Relaxed structures: Fm-3m ZrN(100) on Fm-3m Cu(110)

5 cells of ZrN(100) on 6 of Cu(110), with [031] along [001]; the film is strained by +4.6% and −1.4% in the plane and −0.3% along its normal. The learned potential PET-MAD placed the film on the substrate, for up to three pairs of terminations. DFT then relaxed up to 6 Å on each side of the interface, with the rest of the substrate held and the rest of the film rigid, and the same atoms of each slab alone.

The interface (60 Cu, 30 N and 30 Zr atoms), relaxed in r2SCAN+rVV10:
120
Lattice="0 7.1388 0 -7.5718 0 0 0 0 38.4" pbc="T T F"
Cu -6.306 1.783 6.813
Cu -3.782 1.783 6.813
Cu -1.258 1.783 6.813
Cu -6.306 5.352 6.813
Cu -3.782 5.352 6.813
Cu -1.258 5.352 6.813
Cu -7.568 3.568 7.949
Cu -5.044 3.568 7.949
Cu -2.52 3.568 7.949
Cu -7.568 7.137 7.949
Cu -5.044 7.137 7.949
Cu -2.52 7.137 7.949
Cu -6.305 1.785 9.246
Cu -3.781 1.785 9.246
Cu -1.257 1.785 9.246
Cu -6.305 5.354 9.246
Cu -3.781 5.354 9.246
Cu -1.257 5.354 9.246
Cu -7.57 0 10.481
Cu -5.046 0 10.481
Cu -2.523 0 10.481
Cu -7.57 3.569 10.481
Cu -5.046 3.569 10.481
Cu -2.523 3.569 10.481
Cu -6.31 1.785 11.719
Cu -3.786 1.785 11.719
Cu -1.262 1.785 11.719
Cu -6.31 5.354 11.719
Cu -3.786 5.354 11.719
Cu -1.262 5.354 11.719
Cu -5.059 0 13.025
Cu -5.038 3.57 13.027
Cu -2.531 3.572 12.951
Cu 0 3.579 12.994
Cu -7.567 7.137 12.951
Cu -2.526 7.129 12.998
Cu -1.264 1.785 14.204
Cu -6.297 1.815 14.279
Cu -3.801 1.752 14.277
Cu -6.311 5.323 14.275
Cu -3.792 5.389 14.281
Cu -1.266 5.354 14.264
Cu -2.559 3.59 15.374
Cu -7.549 7.117 15.376
Cu -2.515 0.005 15.568
Cu -5.019 3.646 15.601
Cu -0.013 3.562 15.552
Cu -5.09 7.067 15.6
Cu -1.272 1.791 16.64
Cu -6.241 1.771 16.796
Cu -3.896 1.795 16.782
Cu -1.271 5.336 16.83
Cu -6.393 5.183 16.951
Cu -3.717 5.551 16.975
Cu -0.103 0.028 17.704
Cu -2.479 3.53 17.706
Cu -2.596 0.507 18.227
Cu -7.533 3.137 18.193
Cu -4.842 3.757 18.182
Cu -5.298 6.968 18.191
Zr -5.06 1.8 20.133
Zr -0.543 0.387 20.214
N -7.352 2.538 20.244
Zr -1.992 3.209 20.212
Zr -6.634 4.745 20.151
Zr -3.483 5.987 20.151
N -2.765 1.057 20.25
N -4.344 3.923 20.253
N -1.274 5.367 20.345
N -5.772 6.811 20.253
N -5.058 1.798 22.398
N -6.576 4.661 22.421
N -3.54 6.073 22.421
N -0.512 0.377 22.456
Zr -2.8 1.071 22.491
Zr -7.316 2.525 22.492
N -2.031 3.218 22.456
Zr -4.316 3.935 22.483
Zr -1.272 5.367 22.518
Zr -5.8 6.799 22.483
Zr -0.515 0.37 24.769
N -2.786 1.084 24.769
Zr -5.058 1.798 24.769
N -7.329 2.511 24.769
Zr -2.029 3.225 24.769
N -4.301 3.939 24.769
Zr -6.572 4.653 24.769
N -1.272 5.367 24.769
Zr -3.543 6.081 24.769
N -5.815 6.795 24.769
N -0.515 0.37 27.052
Zr -2.786 1.084 27.052
N -5.058 1.798 27.052
Zr -7.329 2.511 27.052
N -2.029 3.225 27.052
Zr -4.301 3.939 27.052
N -6.572 4.653 27.052
Zr -1.272 5.367 27.052
N -3.543 6.081 27.052
Zr -5.815 6.795 27.052
Zr -0.515 0.368 29.319
Zr -5.058 1.796 29.319
Zr -2.029 3.224 29.319
Zr -6.572 4.652 29.319
Zr -3.544 6.08 29.319
N -2.786 1.083 29.352
N -7.329 2.511 29.352
N -4.301 3.939 29.352
N -1.272 5.367 29.352
N -5.815 6.794 29.352
Zr -2.786 1.084 31.492
Zr -7.329 2.512 31.492
Zr -4.301 3.94 31.492
Zr -1.272 5.368 31.492
Zr -5.815 6.795 31.492
N -0.513 0.371 31.677
N -5.056 1.799 31.677
N -2.027 3.227 31.677
N -6.571 4.654 31.677
N -3.542 6.082 31.677

The strained slab of Fm-3m ZrN(100) alone (30 N and 30 Zr atoms), relaxed in r2SCAN+rVV10:
60
Lattice="0 7.1388 0 -7.5718 0 0 0 0 25.6" pbc="T T F"
N -2.786 1.085 7.074
N -7.329 2.513 7.074
N -4.3 3.941 7.074
N -1.272 5.369 7.074
N -5.815 6.796 7.074
Zr -0.514 0.372 7.212
Zr -5.057 1.799 7.212
Zr -2.029 3.227 7.212
Zr -6.572 4.655 7.212
Zr -3.542 6.082 7.212
N -0.514 0.371 9.342
N -5.057 1.799 9.342
N -2.029 3.227 9.342
N -6.572 4.655 9.342
N -3.543 6.082 9.342
Zr -2.786 1.085 9.415
Zr -7.328 2.513 9.415
Zr -4.3 3.941 9.415
Zr -1.271 5.368 9.415
Zr -5.814 6.796 9.415
Zr -0.514 0.371 11.659
N -2.785 1.085 11.659
Zr -5.057 1.799 11.659
N -7.328 2.513 11.659
Zr -2.028 3.227 11.659
N -4.3 3.941 11.659
Zr -6.571 4.654 11.659
N -1.271 5.368 11.659
Zr -3.542 6.082 11.659
N -5.814 6.796 11.659
N -0.514 0.371 13.942
Zr -2.785 1.085 13.942
N -5.057 1.799 13.942
Zr -7.328 2.513 13.942
N -2.028 3.227 13.942
Zr -4.3 3.941 13.942
N -6.571 4.654 13.942
Zr -1.271 5.368 13.942
N -3.542 6.082 13.942
Zr -5.814 6.796 13.942
Zr -0.514 0.37 16.208
N -2.785 1.085 16.242
Zr -5.057 1.798 16.208
N -7.328 2.512 16.242
Zr -2.028 3.225 16.208
N -4.3 3.94 16.242
Zr -6.571 4.653 16.208
N -1.271 5.368 16.242
Zr -3.543 6.081 16.208
N -5.814 6.796 16.242
Zr -2.785 1.086 18.382
Zr -7.328 2.514 18.382
Zr -4.3 3.941 18.382
Zr -1.271 5.369 18.382
Zr -5.814 6.797 18.382
N -0.512 0.372 18.567
N -5.055 1.8 18.567
N -2.026 3.228 18.567
N -6.569 4.656 18.567
N -3.541 6.083 18.567
